Relaxed structures: Pnma NiSi(001) on R-3m Ba2PCl(10-14)

8 cells of NiSi(001) on 3 of Ba2PCl(10-14), with [2-10] along [3-2-1-1]; the film is strained by −1.8% and −4.3% in the plane and +3.9% along its normal. The learned potential PET-MAD placed the film on the substrate, for up to three pairs of terminations. DFT then relaxed up to 6 Å on each side of the interface, with the rest of the substrate held and the rest of the film rigid, and the same atoms of each slab alone.

The interface (42 Ba, 21 Cl, 80 Ni, 21 P and 80 Si atoms), relaxed in r2SCAN+rVV10:
244
Lattice="4.6446 9.1735 0 -9.2891 9.1735 0 0 0 50.4" pbc="T T F"
Ba -6.969 11.421 7.505
Ba -2.325 11.421 7.505
Ba 2.32 11.421 7.505
P -0.005 4.255 7.624
Cl -4.64 8.939 7.607
Cl 0.004 8.939 7.607
P -4.649 13.429 7.624
P -0.005 13.429 7.624
Cl -4.64 18.112 7.607
Ba -2.326 6.428 7.682
Ba 2.319 6.428 7.682
Ba -2.326 15.601 7.682
Ba -0.003 4.469 10.721
Ba -4.648 13.643 10.721
Ba -0.003 13.643 10.721
P -2.325 6.609 10.807
P 2.32 6.609 10.807
Cl -6.965 11.198 10.769
Cl -2.321 11.198 10.769
Cl 2.324 11.198 10.769
P -2.325 15.782 10.807
Ba -4.644 8.75 10.92
Ba 0 8.75 10.92
Ba -4.644 17.923 10.92
Ba -2.322 6.79 13.984
Ba 2.322 6.79 13.984
Ba -2.322 15.963 13.984
Cl 0 4.354 14.087
P -4.645 8.941 14.087
P 0 8.941 14.087
Cl -4.645 13.527 14.087
Cl 0 13.527 14.087
P -4.645 18.114 14.087
Ba -6.967 11.091 14.19
Ba -2.322 11.091 14.19
Ba 2.322 11.091 14.19
Ba -4.645 9.142 17.248
Ba 0 9.142 17.248
Ba -4.645 18.315 17.248
Cl -2.322 6.706 17.35
Cl 2.322 6.706 17.35
P -6.967 11.292 17.35
P -2.322 11.292 17.35
P 2.322 11.292 17.35
Cl -2.322 15.879 17.35
Ba 0 4.269 17.453
Ba -4.645 13.443 17.453
Ba 0 13.443 17.453
Ba -2.322 2.32 20.511
Ba -6.967 11.493 20.511
Ba -2.322 11.493 20.511
P 0 4.47 20.614
Cl -4.645 9.057 20.614
Cl 0 9.057 20.614
P -4.645 13.644 20.614
P 0 13.644 20.614
Cl -4.645 18.231 20.614
Ba -2.322 6.621 20.716
Ba 2.322 6.621 20.716
Ba -2.322 15.795 20.716
Ba 0.02 4.684 23.638
Ba -4.595 4.647 23.722
Ba -4.651 13.799 23.762
P -2.257 6.9 23.881
Cl -6.969 11.278 23.91
Cl 2.431 11.321 23.909
P -2.292 15.963 23.941
P 2.329 6.831 23.952
Ba -4.634 8.941 23.987
Cl -2.31 11.371 23.964
Ba 0.078 9.012 24.084
Ba -4.622 18.013 24.255
Cl 0.21 4.029 26.515
Cl -4.259 4.461 26.719
Cl -4.707 13.386 26.817
Ba -2.151 6.844 27.059
P -4.635 8.982 27.122
Ba -2.087 15.735 27.192
Ba 2.19 6.503 27.271
P 0.139 9.329 27.26
Ba -2.098 2.213 27.359
Ba -6.954 11.107 27.47
Ba -2.411 11.214 27.455
P -4.571 17.819 27.62
Si -4.652 9.32 29.333
Si 0.434 10.007 29.41
Si -0.002 4.962 29.539
Si 3.478 8.534 29.461
Si -1.141 13.03 29.706
Si -4.083 14.72 29.942
Si -2.896 6.727 30.205
Ni -3.816 16.992 30.174
Ni 1.943 4.349 30.338
Ni 2.639 10.382 30.322
Ni -5.208 11.396 30.348
Ni 0.814 12.22 30.278
Ni -0.696 6.919 30.356
Ni -2.654 8.903 30.401
Ni -1.871 14.963 30.365
Ni 1.47 8.265 30.501
Ni -2.008 4.769 30.621
Ni -6.529 9.336 30.63
Si -7.443 11.323 30.648
Ni -1.266 10.987 30.726
Ni -5.939 15.644 30.673
Ni -0.167 3.003 30.81
Ni -3.184 12.872 30.803
Ni -4.757 7.556 30.927
Si 0.063 0.642 31.298
Si -4.393 5.165 31.297
Si -0.608 8.87 31.388
Si 1.224 6.263 31.452
Si -3.38 10.76 31.489
Si -5.471 13.305 31.484
Si -6.878 7.445 31.73
Si -2.204 2.819 31.752
Si -4.683 16.572 32.344
Si -1.263 6.128 32.41
Si 2.066 9.525 32.397
Si -0.01 11.922 32.417
Si 1.208 3.983 32.488
Si -3.421 8.514 32.538
Si -5.853 10.699 32.466
Si -2.378 14.188 32.496
Ni -3.472 6.321 33.126
Ni 2.439 7.383 33.135
Ni -8.116 10.962 33.087
Ni -1.012 3.974 33.211
Ni -5.681 8.568 33.227
Ni -2.203 11.974 33.154
Ni -4.615 14.388 33.214
Ni -0.027 9.815 33.282
Ni 4.087 9.181 33.684
Ni 0.589 5.792 33.77
Ni -1.615 7.922 33.816
Ni -4.027 10.347 33.814
Ni -6.264 12.56 33.808
Ni -0.493 13.722 33.762
Ni -2.876 16.071 33.824
Ni 1.826 11.441 33.854
Si -2.911 4.508 34.437
Si 0.601 7.972 34.44
Si -7.597 9.125 34.415
Si -4.044 12.546 34.447
Si -0.576 2.18 34.499
Si -5.244 6.761 34.487
Si -1.81 10.199 34.502
Si -6.439 14.794 34.479
Si -0.499 4.613 35.377
Si -2.821 6.906 35.377
Si 2.985 8.053 35.377
Si -5.143 9.199 35.377
Si 0.662 10.346 35.377
Si -7.466 11.493 35.377
Si -1.66 12.639 35.377
Si -3.982 14.933 35.377
Ni 1.743 4.531 36.052
Ni -0.58 6.824 36.052
Ni -2.902 9.118 36.052
Ni 2.904 10.264 36.052
Ni -5.224 11.411 36.052
Ni 0.582 12.558 36.052
Ni -1.741 14.851 36.052
Ni -4.063 17.144 36.052
Ni 0.002 2.811 36.697
Ni -2.32 5.104 36.697
Ni -4.642 7.397 36.697
Ni 1.163 8.544 36.697
Ni -6.965 9.691 36.697
Ni -1.159 10.837 36.697
Ni -3.481 13.131 36.697
Ni -5.804 15.424 36.697
Si 0.083 0.599 37.371
Si -2.24 2.892 37.371
Si -4.562 5.185 37.371
Si 1.244 6.332 37.371
Si -6.884 7.479 37.371
Si -1.079 8.625 37.371
Si -3.401 10.919 37.371
Si -5.723 13.212 37.371
Si 1.14 3.937 38.257
Si -1.182 6.231 38.257
Si -3.505 8.524 38.257
Si 2.301 9.671 38.257
Si -5.827 10.817 38.257
Si -0.021 11.964 38.257
Si -2.343 14.257 38.257
Si -4.666 16.551 38.257
Ni -1.099 4.02 38.942
Ni -3.421 6.313 38.942
Ni 2.384 7.46 38.942
Ni -5.744 8.606 38.942
Ni 0.062 9.753 38.942
Ni -8.066 10.9 38.942
Ni -2.26 12.046 38.942
Ni -4.582 14.34 38.942
Ni 0.633 5.732 39.557
Ni -1.689 8.025 39.557
Ni 4.117 9.172 39.557
Ni -4.011 10.319 39.557
Ni 1.795 11.465 39.557
Ni -6.333 12.612 39.557
Ni -0.528 13.758 39.557
Ni -2.85 16.052 39.557
Si -0.608 2.211 40.225
Si -2.93 4.505 40.225
Si -5.252 6.798 40.225
Si 0.554 7.945 40.225
Si -7.574 9.091 40.225
Si -1.769 10.238 40.225
Si -4.091 12.531 40.225
Si -6.413 14.825 40.225
Si -0.495 4.612 41.187
Si -2.817 6.906 41.187
Si 2.988 8.053 41.187
Si -5.14 9.199 41.187
Si 0.666 10.346 41.187
Si -7.462 11.493 41.187
Si -1.656 12.639 41.187
Si -3.978 14.933 41.187
Ni 1.73 4.517 41.754
Ni -0.592 6.811 41.754
Ni -2.914 9.104 41.754
Ni 2.891 10.251 41.754
Ni -5.237 11.398 41.754
Ni 0.569 12.544 41.754
Ni -1.753 14.838 41.754
Ni -4.075 17.131 41.754
Ni -0.034 2.774 42.398
Ni -2.357 5.067 42.398
Ni -4.679 7.36 42.398
Ni 1.127 8.507 42.398
Ni -7.001 9.654 42.398
Ni -1.196 10.8 42.398
Ni -3.518 13.094 42.398
Ni -5.84 15.387 42.398
Si 0.081 0.588 42.971
Si -2.241 2.881 42.971
Si -4.564 5.175 42.971
Si 1.242 6.321 42.971
Si -6.886 7.468 42.971
Si -1.08 8.615 42.971
Si -3.402 10.908 42.971
Si -5.725 13.201 42.971

The strained slab of Pnma NiSi(001) alone (80 Ni and 80 Si atoms), relaxed in r2SCAN+rVV10:
160
Lattice="4.6446 9.1735 0 -9.2891 9.1735 0 0 0 26.88" pbc="T T F"
Si 3.393 8.358 6.734
Si -1.252 12.944 6.735
Si -2.395 7.238 6.769
Si -7.04 11.825 6.769
Si -0.594 4.441 6.958
Si -5.239 9.028 6.958
Si 0.576 10.176 6.997
Si -4.069 14.763 6.997
Ni 1.622 4.667 7.434
Ni -0.367 6.637 7.445
Ni -3.022 9.253 7.434
Ni -5.011 11.224 7.445
Ni 2.784 10.386 7.461
Ni 0.79 12.36 7.474
Ni -1.86 14.973 7.461
Ni -3.855 16.947 7.474
Ni 0.288 2.624 7.957
Ni -2.43 5.305 7.97
Ni -4.357 7.21 7.957
Ni 1.45 8.352 7.965
Ni -7.075 9.892 7.97
Ni -1.266 11.028 7.989
Ni -3.195 12.939 7.966
Ni -5.91 15.615 7.988
Si -0.924 8.701 8.391
Si -5.568 13.288 8.391
Si 0.067 0.502 8.605
Si -1.97 3.075 8.617
Si -4.578 5.089 8.605
Si -6.614 7.662 8.617
Si 1.296 6.305 8.847
Si -3.349 10.892 8.847
Si 1.22 3.888 9.575
Si -1.144 6.228 9.578
Si -3.425 8.475 9.575
Si 2.342 9.656 9.586
Si -5.789 10.815 9.578
Si 0.051 11.921 9.6
Si -2.302 14.244 9.587
Si -4.593 16.507 9.599
Ni 0.113 9.717 10.238
Ni -4.532 14.303 10.238
Ni -1.012 4.022 10.341
Ni -3.36 6.288 10.289
Ni 2.471 7.46 10.331
Ni -5.657 8.609 10.341
Ni -8.004 10.875 10.289
Ni -2.174 12.047 10.331
Ni -1.614 8.018 10.905
Ni 4.195 9.167 10.897
Ni 1.877 11.454 10.914
Ni -6.259 12.604 10.905
Ni -0.45 13.754 10.897
Ni -2.768 16.041 10.914
Ni 0.711 5.718 10.954
Ni -3.933 10.305 10.954
Si -0.525 2.2 11.59
Si -2.855 4.496 11.589
Si -5.17 6.787 11.59
Si 0.623 7.948 11.586
Si -7.499 9.083 11.589
Si -1.674 10.222 11.588
Si -4.021 12.535 11.586
Si -6.319 14.809 11.588
Si -0.426 4.606 12.494
Si -2.748 6.899 12.494
Si 3.058 8.046 12.494
Si -5.07 9.192 12.494
Si 0.736 10.339 12.494
Si -7.393 11.486 12.494
Si -1.587 12.632 12.494
Si -3.909 14.926 12.494
Ni 1.816 4.524 13.169
Ni -0.507 6.817 13.169
Ni -2.829 9.11 13.169
Ni 2.977 10.257 13.169
Ni -5.151 11.404 13.169
Ni 0.655 12.551 13.169
Ni -1.668 14.844 13.169
Ni -3.99 17.137 13.169
Ni 0.075 2.804 13.814
Ni -2.247 5.097 13.814
Ni -4.569 7.39 13.814
Ni 1.236 8.537 13.814
Ni -6.892 9.684 13.814
Ni -1.086 10.83 13.814
Ni -3.408 13.124 13.814
Ni -5.73 15.417 13.814
Si 0.156 0.591 14.487
Si -2.167 2.885 14.487
Si -4.489 5.178 14.487
Si 1.317 6.325 14.487
Si -6.811 7.471 14.487
Si -1.006 8.618 14.487
Si -3.328 10.912 14.487
Si -5.65 13.205 14.487
Si 1.213 3.93 15.374
Si -1.109 6.223 15.374
Si -3.432 8.517 15.374
Si 2.374 9.664 15.374
Si -5.754 10.81 15.374
Si 0.052 11.957 15.374
Si -2.27 14.25 15.374
Si -4.593 16.544 15.374
Ni -1.026 4.013 16.058
Ni -3.348 6.306 16.058
Ni 2.458 7.453 16.058
Ni -5.67 8.599 16.058
Ni 0.135 9.746 16.058
Ni -7.993 10.893 16.058
Ni -2.187 12.039 16.058
Ni -4.509 14.333 16.058
Ni 0.707 5.725 16.674
Ni -1.616 8.018 16.674
Ni 4.19 9.165 16.674
Ni -3.938 10.311 16.674
Ni 1.868 11.458 16.674
Ni -6.26 12.605 16.674
Ni -0.455 13.751 16.674
Ni -2.777 16.045 16.674
Si -0.534 2.204 17.341
Si -2.857 4.497 17.341
Si -5.179 6.791 17.341
Si 0.627 7.938 17.341
Si -7.501 9.084 17.341
Si -1.696 10.231 17.341
Si -4.018 12.524 17.341
Si -6.34 14.818 17.341
Si -0.422 4.605 18.304
Si -2.744 6.899 18.304
Si 3.061 8.045 18.304
Si -5.067 9.192 18.304
Si 0.739 10.339 18.304
Si -7.389 11.486 18.304
Si -1.583 12.632 18.304
Si -3.905 14.925 18.304
Ni 1.803 4.51 18.871
Ni -0.519 6.804 18.871
Ni -2.841 9.097 18.871
Ni 2.965 10.244 18.871
Ni -5.163 11.39 18.871
Ni 0.642 12.537 18.871
Ni -1.68 14.831 18.871
Ni -4.002 17.124 18.871
Ni 0.039 2.767 19.515
Ni -2.284 5.06 19.515
Ni -4.606 7.353 19.515
Ni 1.2 8.5 19.515
Ni -6.928 9.647 19.515
Ni -1.122 10.793 19.515
Ni -3.445 13.087 19.515
Ni -5.767 15.38 19.515
Si 0.154 0.581 20.087
Si -2.168 2.874 20.087
Si -4.49 5.168 20.087
Si 1.315 6.314 20.087
Si -6.813 7.461 20.087
Si -1.007 8.608 20.087
Si -3.329 10.901 20.087
Si -5.652 13.194 20.087
